Relaxed structures: Fm-3m Yb(100) on Fm-3m MgS(100)

1 cell of Yb(100) on 1 of MgS(100), with [01-1] along [011]; the film is strained by −3.2% and −3.2% in the plane and +4.5% along its normal. The learned potential PET-MAD placed the film on the substrate, for up to three pairs of terminations. DFT then relaxed up to 6 Å on each side of the interface, with the rest of the substrate held and the rest of the film rigid, and the same atoms of each slab alone.

The interface (Mg7S7Yb5), relaxed in r2SCAN+rVV10:
19
Lattice="3.6629 0 0 0 3.6629 0 0 0 43.2" pbc="T T F"
S 1.83 1.828 6.548
Mg 3.66 3.662 6.731
Mg 1.831 1.831 9.159
S 3.662 3.66 9.239
Mg 0 0 11.803
S 1.831 1.831 11.803
S 0 0 14.393
Mg 1.831 1.831 14.393
Mg 0 0 16.983
S 1.831 1.831 16.983
Mg 1.83 1.83 19.586
S 3.661 3.661 19.601
S 1.829 1.828 22.191
Mg 3.661 3.66 22.219
Yb 1.83 1.829 24.918
Yb 3.662 3.661 27.505
Yb 1.831 1.83 30.081
Yb 3.66 3.659 33.023
Yb 1.828 1.824 35.918

The strained slab of Fm-3m Yb(100) alone (Yb5), relaxed in r2SCAN+rVV10:
5
Lattice="3.6629 0 0 0 3.6629 0 0 0 25.6" pbc="T T F"
Yb 1.841 1.836 7.684
Yb 0.009 0.004 10.233
Yb 1.841 1.836 12.816
Yb 0.006 0.002 15.758
Yb 1.837 1.83 18.653
